Relaxed structures from a DFT study of these cases:
- a 2-atom Ni cluster on monolayer 1T-SnS2
- a single Ni adatom on monolayer 1T-SnS2
- a 3-atom Ni cluster on monolayer 1T-SnS2

They can include metastable forms and reference structures, such as a clean host or a free molecule. Learned potentials proposed many of the starting structures, and made any amorphous part.

A slab (NiS32Sn16), relaxed in r2SCAN+rVV10:
49
Lattice="14.6212 0 0 7.3106 12.6623 0 0 0 21.4" pbc="T T F"
S 7.463 8.354 1.803
S 18.125 8.354 1.804
S 20.104 11.783 1.803
S 3.657 2.109 2.03
S 7.308 2.109 2.03
S 10.96 2.114 2.041
S 14.627 2.115 2.041
S 5.483 5.25 2.017
S 9.138 5.269 2.041
S 12.793 5.276 2.041
S 16.449 5.27 2.041
S 10.972 8.444 2.041
S 14.616 8.444 2.041
S 9.16 11.62 2.016
S 12.793 11.609 2.03
S 16.426 11.62 2.017
Sn 5.484 9.498 2.608
Sn 0.026 0.003 3.497
Sn 3.665 0.006 3.501
Sn 7.301 0.005 3.501
Sn 10.94 0.002 3.497
Sn 1.838 3.16 3.513
Sn 5.483 3.154 3.501
Sn 9.128 3.159 3.514
Sn 12.793 3.164 3.508
Sn 3.666 6.309 3.498
Sn 7.299 6.308 3.498
Sn 10.965 6.332 3.508
Sn 14.623 6.332 3.508
Sn 9.153 9.518 3.497
Sn 12.794 9.508 3.513
Sn 16.435 9.518 3.498
S 12.794 1.025 4.943
S 5.482 7.349 4.942
S 9.113 7.402 4.943
S 16.474 7.401 4.944
S 7.344 10.571 4.94
S 18.244 10.57 4.941
S 1.845 1.063 4.971
S 5.483 1.055 4.972
S 9.121 1.063 4.972
S 3.657 4.201 4.972
S 7.309 4.201 4.972
S 10.966 4.221 4.973
S 14.621 4.221 4.973
S 12.793 7.387 4.973
Ni 5.483 9.497 4.964
S 10.982 10.563 4.971
S 14.605 10.563 4.971

A slab (NiS32Sn16), relaxed in PBEsol:
49
Lattice="14.5828 0 0 7.2914 12.629 0 0 0 21.3437" pbc="T T F"
S 7.45 8.328 1.787
S 18.069 8.328 1.787
S 20.051 11.76 1.787
S 3.647 2.104 2.014
S 7.29 2.104 2.014
S 10.932 2.107 2.022
S 14.588 2.107 2.022
S 5.468 5.235 2.001
S 9.114 5.256 2.022
S 12.76 5.262 2.021
S 16.406 5.256 2.023
S 10.942 8.423 2.022
S 14.578 8.423 2.023
S 9.137 11.59 2.001
S 12.76 11.578 2.014
S 16.382 11.59 2.001
Sn 5.469 9.472 2.593
Sn 0.025 0.004 3.488
Sn 3.656 0.006 3.494
Sn 7.281 0.006 3.494
Sn 10.911 0.004 3.488
Sn 5.468 3.146 3.494
Sn 1.833 3.151 3.505
Sn 9.104 3.151 3.504
Sn 12.76 3.156 3.497
Sn 3.655 6.291 3.489
Sn 7.282 6.29 3.488
Sn 10.936 6.315 3.497
Sn 14.584 6.315 3.498
Sn 9.13 9.492 3.488
Sn 12.76 9.484 3.505
Sn 16.39 9.492 3.489
S 12.76 1.025 4.944
S 5.469 7.339 4.939
S 9.09 7.381 4.944
S 16.43 7.381 4.944
S 7.314 10.538 4.938
S 18.204 10.539 4.938
S 1.84 1.06 4.972
S 5.468 1.052 4.972
S 9.097 1.06 4.972
S 3.648 4.191 4.972
S 7.289 4.191 4.972
S 10.937 4.21 4.969
S 14.582 4.21 4.969
S 12.76 7.367 4.969
Ni 5.468 9.471 4.955
S 10.952 10.535 4.972
S 14.568 10.535 4.972

A slab (NiS32Sn16), relaxed in rev-vdW-DF2:
49
Lattice="14.7316 0 0 7.3658 12.7579 0 0 0 21.5616" pbc="T T F"
S 7.524 8.414 1.803
S 18.256 8.414 1.804
S 20.256 11.878 1.803
S 3.684 2.126 2.039
S 7.364 2.126 2.039
S 11.043 2.129 2.048
S 14.737 2.13 2.048
S 5.524 5.287 2.024
S 9.207 5.31 2.048
S 12.89 5.316 2.048
S 16.573 5.31 2.049
S 11.054 8.508 2.048
S 14.726 8.508 2.049
S 9.232 11.709 2.024
S 12.89 11.697 2.039
S 16.548 11.709 2.024
Sn 5.524 9.569 2.597
Sn 0.027 0.004 3.524
Sn 3.693 0.006 3.53
Sn 7.355 0.006 3.53
Sn 11.021 0.004 3.524
Sn 1.852 3.183 3.542
Sn 5.524 3.177 3.53
Sn 9.196 3.183 3.541
Sn 12.89 3.188 3.534
Sn 3.693 6.353 3.525
Sn 7.355 6.353 3.525
Sn 11.047 6.38 3.534
Sn 14.733 6.38 3.534
Sn 9.224 9.59 3.524
Sn 12.89 9.581 3.541
Sn 16.556 9.59 3.525
S 12.89 1.034 4.989
S 1.86 1.072 5.019
S 5.524 1.063 5.02
S 9.189 1.072 5.019
S 3.684 4.232 5.019
S 7.364 4.232 5.019
S 11.048 4.252 5.018
S 14.732 4.252 5.018
S 5.525 7.41 4.99
S 12.89 7.443 5.018
S 9.182 7.457 4.989
S 16.598 7.457 4.99
Ni 5.524 9.568 4.984
S 7.393 10.647 4.989
S 11.065 10.643 5.019
S 14.715 10.643 5.019
S 18.387 10.648 4.99

A slab (Ni2S32Sn16), relaxed in r2SCAN+rVV10:
50
Lattice="14.6212 0 0 7.3106 12.6623 0 0 0 21.4" pbc="T T F"
S 9.309 11.591 1.714
S 14.619 2.257 1.818
S 19.995 11.511 1.897
S 7.333 2.107 1.978
S 10.968 2.094 2.008
S 3.69 2.152 1.975
S 5.479 5.295 2.004
S 9.146 5.268 1.98
S 12.806 5.27 2.027
S 16.448 5.298 2.039
S 7.21 8.423 1.998
S 11.012 8.414 1.989
S 12.844 11.607 2.012
S 16.462 11.604 2.039
S 14.602 8.445 2.067
S 18.27 8.455 2.082
Sn 7.373 12.656 2.689
Sn 9.116 9.333 3.23
Sn 3.722 0.054 3.433
Sn 7.324 0.021 3.489
Sn 10.955 0.01 3.517
Sn 12.785 3.144 3.479
Sn 1.859 3.184 3.485
Sn 5.511 3.182 3.452
Sn 9.133 3.159 3.455
Sn 7.307 6.277 3.487
Sn 10.968 6.266 3.491
Sn 14.613 6.333 3.521
Sn 18.274 6.33 3.521
Sn 16.42 9.506 3.528
Sn 12.785 9.518 3.552
Sn 20.065 9.484 3.606
S 1.875 1.069 4.918
S 5.54 1.137 4.926
S 12.783 1.071 4.95
S 7.314 4.209 4.941
S 10.96 4.182 4.945
S 14.61 4.188 4.933
S 9.145 7.285 4.897
S 9.13 1.076 4.954
S 3.688 4.229 4.951
S 5.488 7.328 4.986
S 12.758 7.363 4.969
S 16.431 7.383 4.984
S 14.62 10.58 4.99
S 18.217 10.577 4.996
S 11.119 10.804 5.096
Ni 7.347 12.63 5.066
Ni 9.018 10.689 5.151
S 6.97 10.503 5.374

A slab (Ni2S32Sn16), relaxed in r2SCAN+rVV10:
50
Lattice="14.6212 0 0 7.3106 12.6623 0 0 0 21.4" pbc="T T F"
S 12.838 11.592 1.551
S 3.647 2.354 1.793
S 8.917 11.5 1.787
S 10.881 8.358 1.939
S 10.955 2.112 2.036
S 14.585 2.129 1.989
S 7.34 2.162 2.019
S 9.11 5.276 2.04
S 12.784 5.269 2.01
S 16.461 5.283 2.039
S 14.707 8.381 1.959
S 16.508 11.599 2.023
S 5.489 5.278 2.105
S 7.309 8.44 2.105
S 18.259 8.455 2.115
S 20.095 11.597 2.053
Sn 3.602 0.028 2.456
Sn 12.782 9.228 3.234
Sn 7.52 0.115 3.432
Sn 11.011 0.008 3.525
Sn 14.605 0.024 3.484
Sn 9.158 3.201 3.516
Sn 12.789 3.167 3.479
Sn 16.422 3.168 3.479
Sn 10.942 6.287 3.486
Sn 14.637 6.285 3.493
Sn 5.486 3.15 3.565
Sn 7.308 6.334 3.574
Sn 18.274 6.336 3.562
Sn 9.152 9.511 3.558
Sn 16.416 9.523 3.593
Sn 20.101 9.5 3.569
Ni 12.848 11.501 3.911
Ni 3.603 0.03 4.868
S 1.778 1.087 4.917
S 12.795 7.378 4.905
S 5.518 1.053 5.012
S 9.189 1.087 4.992
S 12.79 1.085 4.976
S 3.623 4.199 4.98
S 7.341 4.219 5.012
S 10.982 4.224 4.976
S 14.593 4.222 4.964
S 5.478 7.39 5.038
S 9.168 7.363 4.993
S 16.421 7.369 5
S 10.996 10.512 4.991
S 7.318 10.592 4.984
S 14.621 10.562 5.041
S 18.284 10.577 5.019

A slab (Ni2S32Sn16), relaxed in PBEsol:
50
Lattice="14.5828 0 0 7.2914 12.629 0 0 0 21.3437" pbc="T T F"
S 12.822 11.559 1.557
S 3.642 2.363 1.779
S 8.886 11.458 1.772
S 10.842 8.334 1.92
S 14.674 8.354 1.926
S 10.924 2.109 2.022
S 14.544 2.126 1.976
S 7.321 2.167 1.999
S 9.084 5.263 2.026
S 12.749 5.259 1.998
S 16.42 5.267 2.022
S 16.471 11.568 1.99
S 20.045 11.565 2.033
S 5.475 5.257 2.094
S 7.294 8.419 2.094
S 18.213 8.431 2.095
Sn 3.586 0.033 2.441
Sn 12.75 9.202 3.208
Sn 7.507 0.119 3.403
Sn 10.983 0.008 3.514
Sn 14.565 0.023 3.474
Sn 9.134 3.194 3.512
Sn 12.756 3.16 3.475
Sn 16.378 3.161 3.473
Sn 10.912 6.273 3.482
Sn 14.599 6.269 3.485
Sn 5.47 3.14 3.566
Sn 7.29 6.316 3.571
Sn 18.225 6.317 3.555
Sn 9.129 9.486 3.557
Sn 16.371 9.498 3.569
Sn 20.047 9.475 3.561
Ni 12.811 11.478 3.901
Ni 3.595 0.027 4.863
S 1.782 1.077 4.915
S 12.762 7.374 4.901
S 5.502 1.03 5.009
S 9.158 1.078 4.989
S 12.755 1.081 4.977
S 3.61 4.19 4.988
S 7.324 4.205 5.02
S 10.954 4.213 4.978
S 14.553 4.212 4.968
S 9.146 7.342 5.001
S 5.461 7.37 5.036
S 16.376 7.356 4.995
S 10.983 10.492 4.988
S 14.566 10.534 5.015
S 18.227 10.548 5.012
S 7.293 10.565 4.988

A slab (Ni2S32Sn16), relaxed in rev-vdW-DF2:
50
Lattice="14.7316 0 0 7.3658 12.7579 0 0 0 21.5616" pbc="T T F"
S 12.943 11.684 1.553
S 3.676 2.382 1.799
S 8.98 11.581 1.791
S 10.957 8.418 1.941
S 11.036 2.129 2.047
S 14.691 2.148 2
S 7.398 2.185 2.023
S 12.88 5.311 2.022
S 16.587 5.323 2.048
S 14.826 8.441 1.951
S 16.639 11.684 2.017
S 5.531 5.314 2.119
S 9.177 5.316 2.05
S 7.366 8.503 2.118
S 18.401 8.516 2.121
S 20.247 11.683 2.06
Sn 3.626 0.032 2.45
Sn 12.882 9.295 3.232
Sn 7.584 0.118 3.435
Sn 14.712 0.024 3.511
Sn 9.227 3.227 3.547
Sn 12.885 3.192 3.51
Sn 16.543 3.195 3.509
Sn 11.024 6.335 3.515
Sn 14.748 6.332 3.521
Sn 11.096 0.008 3.551
Sn 5.527 3.174 3.603
Sn 7.364 6.381 3.608
Sn 18.412 6.382 3.593
Sn 9.222 9.581 3.594
Sn 16.541 9.593 3.612
Sn 20.252 9.571 3.599
Ni 12.947 11.589 3.933
Ni 3.631 0.029 4.895
S 12.892 7.453 4.943
S 1.797 1.09 4.968
S 9.247 1.087 5.033
S 12.882 1.094 5.026
S 3.646 4.234 5.035
S 11.066 4.256 5.025
S 14.698 4.257 5.016
S 9.241 7.413 5.048
S 16.543 7.427 5.045
S 11.094 10.601 5.043
S 7.366 10.674 5.036
S 5.557 1.043 5.063
S 7.403 4.25 5.067
S 5.518 7.445 5.087
S 14.722 10.64 5.074
S 18.417 10.657 5.063

A slab (Ni3S32Sn16), relaxed in r2SCAN+rVV10:
51
Lattice="14.6212 0 0 7.3106 12.6623 0 0 0 21.4" pbc="T T F"
S 9.145 12.08 0.476
S 7.157 8.297 1.859
S 11.119 8.297 1.865
S 12.906 11.538 1.926
S 19.99 11.538 1.921
S 3.682 2.264 1.951
S 14.598 2.264 1.954
S 5.455 5.208 2.083
S 9.146 5.174 2.057
S 12.83 5.212 2.093
S 16.45 5.338 2.085
S 14.615 8.473 2.131
S 18.283 8.475 2.124
S 7.301 2.071 2.181
S 10.982 2.073 2.186
S 16.45 11.646 2.216
Sn 7.587 12.485 2.357
Sn 10.689 12.486 2.361
Sn 9.137 9.179 2.964
Sn 16.451 3.233 3.516
Sn 7.284 6.231 3.485
Sn 10.992 6.233 3.495
Sn 5.45 3.124 3.632
Sn 9.138 3.124 3.63
Sn 12.828 3.125 3.636
Sn 14.612 6.362 3.57
Sn 18.29 6.362 3.561
Sn 5.531 9.515 3.564
Sn 12.743 9.516 3.572
Sn 16.448 9.521 3.606
Sn 7.258 0.014 3.691
Sn 11.018 0.013 3.691
Ni 9.133 11.292 4.075
S 9.13 7.438 4.786
Ni 3.505 0.048 4.938
Ni 0.154 0.057 4.942
S 7.315 4.231 5.049
S 3.649 4.279 5.022
S 14.628 4.274 5.028
S 5.54 7.376 4.982
S 12.732 7.378 4.991
S 16.448 7.408 5.043
S 9.137 1.049 5.129
S 5.413 1.088 5.131
S 12.863 1.086 5.134
S 10.958 4.23 5.056
S 14.568 10.541 5.069
S 18.326 10.538 5.066
S 7.28 10.58 5.13
S 10.977 10.566 5.132
S 1.831 1.364 5.183

A slab (Ni3S32Sn16), relaxed in r2SCAN+rVV10:
51
Lattice="14.6212 0 0 7.3106 12.6623 0 0 0 21.4" pbc="T T F"
S 12.39 11.375 0.489
S 3.663 2.247 1.926
S 7.353 2.311 1.869
S 10.848 8.344 1.944
S 14.743 8.38 1.926
S 16.644 11.543 1.869
S 8.994 11.553 1.944
S 11.05 2.159 2.052
S 5.46 5.253 2.129
S 9.18 5.333 2.085
S 7.257 8.41 2.079
S 18.245 8.433 2.129
S 20.174 11.615 2.084
S 14.661 2.121 2.174
S 12.823 5.305 2.174
S 16.419 5.259 2.211
Sn 12.81 9.823 2.367
Sn 11.256 12.514 2.367
Sn 7.575 0.153 2.972
Sn 11.06 0.027 3.492
Sn 9.209 3.234 3.492
Sn 9.083 9.465 3.505
Sn 5.493 3.114 3.578
Sn 12.828 3.185 3.624
Sn 7.292 6.307 3.565
Sn 18.258 6.32 3.608
Sn 10.985 6.378 3.625
Sn 16.409 9.531 3.579
Sn 20.073 9.493 3.565
Sn 7.36 12.655 3.625
Sn 1.841 3.115 3.686
Sn 14.584 6.368 3.686
Ni 13.059 11.761 4.096
S 9.089 1.027 4.791
Ni 12.679 9.588 4.936
Ni 10.988 12.518 4.936
S 12.78 1.057 5.049
S 7.351 4.179 4.993
S 10.96 4.208 5.049
S 5.466 7.377 5.046
S 9.09 7.369 5.02
S 7.271 10.519 5.02
S 18.26 10.608 4.993
S 1.825 0.984 5.129
S 5.449 1.067 5.149
S 3.687 4.183 5.071
S 14.622 4.221 5.126
S 12.731 7.42 5.13
S 16.432 7.433 5.071
S 14.614 10.517 5.149
S 10.713 10.406 5.164

A slab (Ni3S32Sn16), relaxed in PBEsol:
51
Lattice="14.5828 0 0 7.2914 12.629 0 0 0 21.3437" pbc="T T F"
S 12.39 11.364 0.501
S 3.646 2.252 1.91
S 7.332 2.307 1.852
S 10.821 8.309 1.91
S 14.711 8.346 1.91
S 8.961 11.531 1.91
S 16.6 11.511 1.851
S 11.017 2.151 2.04
S 5.444 5.241 2.112
S 9.154 5.319 2.067
S 7.233 8.386 2.052
S 18.198 8.409 2.112
S 20.121 11.583 2.067
S 14.617 2.12 2.16
S 16.375 5.245 2.202
S 12.79 5.284 2.16
Sn 12.776 9.783 2.367
Sn 11.215 12.488 2.368
Sn 7.545 0.147 2.965
Sn 11.026 0.027 3.486
Sn 9.182 3.221 3.486
Sn 9.062 9.441 3.468
Sn 5.479 3.11 3.563
Sn 12.793 3.176 3.622
Sn 7.276 6.292 3.557
Sn 18.21 6.304 3.609
Sn 10.953 6.355 3.613
Sn 16.37 9.505 3.563
Sn 20.024 9.47 3.557
Sn 7.334 12.623 3.613
Sn 1.835 3.11 3.684
Sn 14.548 6.349 3.684
Ni 13.014 11.723 4.115
S 9.05 1.015 4.791
Ni 12.657 9.537 4.926
Ni 10.943 12.507 4.926
S 7.334 4.17 4.993
S 5.457 7.36 5.046
S 9.072 7.363 5.013
S 7.267 10.489 5.013
S 18.215 10.581 4.993
S 1.816 0.977 5.131
S 5.429 1.055 5.141
S 12.741 1.053 5.052
S 3.684 4.171 5.077
S 10.928 4.193 5.052
S 14.584 4.21 5.135
S 12.691 7.398 5.131
S 16.391 7.419 5.077
S 10.716 10.397 5.121
S 14.565 10.489 5.141

A slab (Ni3S32Sn16), relaxed in rev-vdW-DF2:
51
Lattice="14.7316 0 0 7.3658 12.7579 0 0 0 21.5616" pbc="T T F"
S 12.539 11.492 0.525
S 3.682 2.271 1.932
S 7.41 2.336 1.862
S 10.93 8.399 1.934
S 14.856 8.432 1.932
S 9.055 11.645 1.934
S 16.776 11.629 1.862
S 11.138 2.178 2.06
S 5.5 5.294 2.135
S 9.25 5.375 2.092
S 7.308 8.472 2.077
S 18.384 8.495 2.135
S 20.329 11.703 2.092
S 14.77 2.142 2.189
S 12.922 5.341 2.189
S 16.54 5.297 2.229
Sn 12.905 9.879 2.394
Sn 11.325 12.616 2.394
Sn 7.623 0.149 2.959
Sn 11.14 0.03 3.516
Sn 9.279 3.254 3.516
Sn 9.149 9.535 3.513
Sn 5.536 3.141 3.6
Sn 7.348 6.354 3.59
Sn 18.395 6.368 3.64
Sn 16.537 9.603 3.6
Sn 20.226 9.566 3.59
Sn 1.854 3.141 3.725
Sn 12.923 3.208 3.662
Sn 11.067 6.423 3.653
Sn 14.696 6.414 3.725
Sn 7.413 12.752 3.653
Ni 13.161 11.851 4.15
S 9.14 1.025 4.818
S 7.41 4.212 5.037
Ni 12.777 9.653 4.983
S 18.401 10.691 5.037
Ni 11.066 12.617 4.983
S 12.872 1.061 5.099
S 3.72 4.218 5.124
S 11.038 4.238 5.099
S 5.51 7.434 5.09
S 9.159 7.43 5.062
S 16.561 7.492 5.124
S 7.331 10.596 5.062
S 1.839 0.984 5.188
S 5.483 1.068 5.198
S 14.731 4.252 5.186
S 12.82 7.48 5.188
S 10.801 10.489 5.199
S 14.716 10.594 5.198
